Relaxed structures from a DFT study of these cases:
- rutile TiO2 with 2 Sn for Ti in 8 formula units; one quasi-random cell, stress-free
- anatase TiO2 with 2 Sn for Ti in 8 formula units; one quasi-random cell, stress-free
- α-PbO2-type TiO2 with 2 Sn for Ti in 8 formula units; one quasi-random cell, stress-free
- brookite TiO2 with 2 Sn for Ti in 8 formula units; one quasi-random cell, stress-free
- rutile SnO2; stress-free

They can include metastable forms, forms that only their symmetry keeps from distorting, and reference structures, such as a clean host or a free molecule. Many lattices were held, and may come from another functional. Learned potentials proposed many of the starting structures, and made any amorphous part.

A crystal, started in the rutile structure (16 O, 2 Sn and 6 Ti atoms), relaxed in PBEsol with the lattice free:
24
Lattice="4.6428 4.6455 0.0009 4.6457 -4.6484 -0.0011 -4.6441 0.0002 -6.0218" pbc="T T T"
Ti 0.051 -4.554 -5.998
Sn -0.014 -0.018 -6.009
O -1.44 -1.445 -5.935
O 1.415 1.417 -5.932
Ti 2.416 -2.287 -4.554
O 3.737 0.894 -4.552
O 0.884 3.749 -4.536
O 0.927 -0.944 -4.408
O -0.946 0.925 -4.414
Ti 2.219 2.388 -4.416
O 1.372 -3.265 -3.089
O 3.249 -1.396 -3.088
Ti 4.595 0.116 -3.072
Ti 0.036 -0.033 -2.979
O 1.404 1.415 -3.011
O 3.209 3.216 -3.011
O 5.57 -0.942 -1.583
O 3.703 0.919 -1.584
O 3.771 -3.792 -1.494
Sn 2.319 -2.344 -1.519
O 0.868 -0.882 -1.491
Ti 2.292 2.392 -1.496
O 1.416 1.424 -0.011
O 3.209 3.209 -0.014

A crystal, started in the rutile structure (16 O, 2 Sn and 6 Ti atoms), relaxed in r2SCAN+rVV10 with the lattice free:
24
Lattice="4.6299 4.6314 0.0003 4.6302 -4.6317 -0.0001 -4.6301 -0.0001 -6.0334" pbc="T T T"
Ti 0.034 -4.565 -6.008
O -1.433 -1.43 -5.954
Sn -0.012 -0.01 -6.02
O 1.411 1.417 -5.952
Ti 2.383 -2.276 -4.559
O 3.723 0.899 -4.554
O 0.887 3.736 -4.546
O 0.923 -0.935 -4.426
O -0.94 0.926 -4.43
Ti 2.24 2.361 -4.435
O 1.371 -3.25 -3.085
O 3.24 -1.386 -3.088
Ti 4.596 0.093 -3.073
Ti 0.012 -0.026 -2.985
O 1.402 1.413 -3.017
O 3.204 3.213 -3.017
O 5.551 -0.933 -1.579
O 3.694 0.922 -1.581
O 3.754 -3.768 -1.496
Sn 2.311 -2.325 -1.52
O 0.866 -0.876 -1.495
Ti 2.284 2.362 -1.5
O 1.411 1.42 -0.01
O 3.203 3.208 -0.012

A crystal, started in the rutile structure (16 O, 2 Sn and 6 Ti atoms), relaxed in LDA with the lattice free:
24
Lattice="4.5995 4.6002 0 4.5998 -4.6004 -0.0004 -4.5994 -0.0001 -5.9791" pbc="T T T"
Sn -0.009 -0.004 -5.967
Ti 0.021 -4.563 -5.947
O -1.423 -1.417 -5.892
O 1.406 1.413 -5.893
Ti 2.346 -2.263 -4.526
O 3.697 0.897 -4.517
O 0.883 3.712 -4.508
O 0.923 -0.928 -4.379
O -0.934 0.928 -4.38
Ti 2.249 2.33 -4.383
O 1.362 -3.227 -3.071
O 3.224 -1.368 -3.07
Ti -0.005 -0.018 -2.956
Ti 4.574 0.071 -3.05
O 1.394 1.404 -2.988
O 3.187 3.196 -2.989
O 5.516 -0.925 -1.578
O 3.666 0.924 -1.575
O 3.732 -3.739 -1.482
Sn 2.297 -2.303 -1.512
O 0.859 -0.865 -1.478
Ti 2.266 2.324 -1.48
O 6.004 -3.187 -0.01
O 3.185 3.193 -0.016

A crystal, started in the columbite structure (SnTi3O8), relaxed in PBEsol with the lattice free:
{"group": "Pc", "cell": {"a": 7.232, "b": 4.955, "c": 7.25, "beta": 101.08}, "sites": [["O", "2a", 0.0631, 0.3465, 0.6766], ["O", "2a", 0.1785, 0.1718, 0.0549], ["O", "2a", 0.3283, 0.331, 0.4453], ["O", "2a", 0.4436, 0.1709, 0.8253], ["O", "2a", 0.5551, 0.3239, 0.1728], ["O", "2a", 0.6596, 0.1779, 0.5551], ["O", "2a", 0.8218, 0.3413, 0.9379], ["O", "2a", 0.9453, 0.1845, 0.3352], ["Sn", "2a", 0.9165, 0.0009, 0.5845], ["Ti", "2a", 0.0999, 0.4977, 0.9127], ["Ti", "2a", 0.4204, 0.0047, 0.5936], ["Ti", "2a", 0.5865, 0.4998, 0.4074]]}

A crystal, started in the columbite structure (SnTi3O8), loosely relaxed in r2SCAN+rVV10 with the lattice free:
{"group": "Pc", "cell": {"a": 7.22, "b": 4.958, "c": 7.239, "beta": 101.1}, "sites": [["O", "2a", 0.0632, 0.3449, 0.677], ["O", "2a", 0.1781, 0.1714, 0.0555], ["O", "2a", 0.328, 0.3306, 0.4446], ["O", "2a", 0.4433, 0.1708, 0.8255], ["O", "2a", 0.5559, 0.3241, 0.1728], ["O", "2a", 0.6607, 0.178, 0.5558], ["O", "2a", 0.8223, 0.3402, 0.9378], ["O", "2a", 0.9449, 0.1832, 0.3347], ["Sn", "2a", 0.9167, 0.0009, 0.5843], ["Ti", "2a", 0.0988, 0.4981, 0.9126], ["Ti", "2a", 0.4201, 0.0045, 0.593], ["Ti", "2a", 0.5868, 0.4996, 0.4078]]}

A crystal, started in the columbite structure (SnTi3O8), loosely relaxed in LDA with the lattice free:
{"group": "Pc", "cell": {"a": 7.17, "b": 4.919, "c": 7.179, "beta": 100.94}, "sites": [["O", "2a", 0.0634, 0.3467, 0.6761], ["O", "2a", 0.1783, 0.1716, 0.0552], ["O", "2a", 0.3289, 0.3308, 0.4452], ["O", "2a", 0.4434, 0.1699, 0.8263], ["O", "2a", 0.5556, 0.3247, 0.1721], ["O", "2a", 0.6596, 0.1782, 0.5555], ["O", "2a", 0.8227, 0.3415, 0.9375], ["O", "2a", 0.9452, 0.1847, 0.3352], ["Sn", "2a", 0.9161, 0.0011, 0.5847], ["Ti", "2a", 0.0993, 0.4976, 0.9132], ["Ti", "2a", 0.4202, 0.004, 0.592], ["Ti", "2a", 0.5859, 0.4991, 0.9082]]}

A crystal, started in the brookite structure (SnTi3O8), relaxed in PBEsol with the lattice free:
{"group": "Pc", "cell": {"a": 5.518, "b": 5.224, "c": 9.32, "beta": 90.54}, "sites": [["O", "2a", 0.1143, 0.2667, 0.2325], ["O", "2a", 0.1469, 0.0642, 0.5072], ["O", "2a", 0.3491, 0.4148, 0.007], ["O", "2a", 0.3985, 0.212, 0.7289], ["O", "2a", 0.6113, 0.289, 0.2665], ["O", "2a", 0.6506, 0.0685, 0.9893], ["O", "2a", 0.8365, 0.4265, 0.4836], ["O", "2a", 0.8787, 0.2112, 0.7751], ["Sn", "2a", 0.1026, 0.3886, 0.6332], ["Ti", "2a", 0.4193, 0.1084, 0.1256], ["Ti", "2a", 0.6025, 0.3925, 0.8746], ["Ti", "2a", 0.9069, 0.1113, 0.3668]]}

A crystal, started in the brookite structure (SnTi3O8), loosely relaxed in r2SCAN+rVV10 with the lattice free:
{"group": "Pc", "cell": {"a": 5.512, "b": 5.221, "c": 9.303, "beta": 90.45}, "sites": [["O", "2a", 0.1149, 0.268, 0.2328], ["O", "2a", 0.1477, 0.0645, 0.5072], ["O", "2a", 0.3489, 0.4166, 0.0068], ["O", "2a", 0.397, 0.2125, 0.7293], ["O", "2a", 0.6121, 0.2885, 0.2662], ["O", "2a", 0.6511, 0.0686, 0.9897], ["O", "2a", 0.8373, 0.4272, 0.4839], ["O", "2a", 0.8789, 0.2112, 0.7739], ["Sn", "2a", 0.1026, 0.389, 0.6329], ["Ti", "2a", 0.4179, 0.1081, 0.1261], ["Ti", "2a", 0.6024, 0.3925, 0.8744], ["Ti", "2a", 0.9067, 0.1108, 0.3672]]}

A crystal, started in the brookite structure (SnTi3O8), loosely relaxed in LDA with the lattice free:
{"group": "Pc", "cell": {"a": 5.467, "b": 5.183, "c": 9.248, "beta": 90.54}, "sites": [["O", "2a", 0.1154, 0.2651, 0.2326], ["O", "2a", 0.1475, 0.0637, 0.5076], ["O", "2a", 0.3485, 0.415, 0.0067], ["O", "2a", 0.3992, 0.2129, 0.7289], ["O", "2a", 0.6122, 0.2881, 0.2664], ["O", "2a", 0.651, 0.0684, 0.9888], ["O", "2a", 0.8365, 0.4263, 0.4838], ["O", "2a", 0.8792, 0.2124, 0.775], ["Sn", "2a", 0.1026, 0.3898, 0.6333], ["Ti", "2a", 0.4177, 0.1076, 0.1256], ["Ti", "2a", 0.6024, 0.3927, 0.8743], ["Ti", "2a", 0.9054, 0.1104, 0.3671]]}
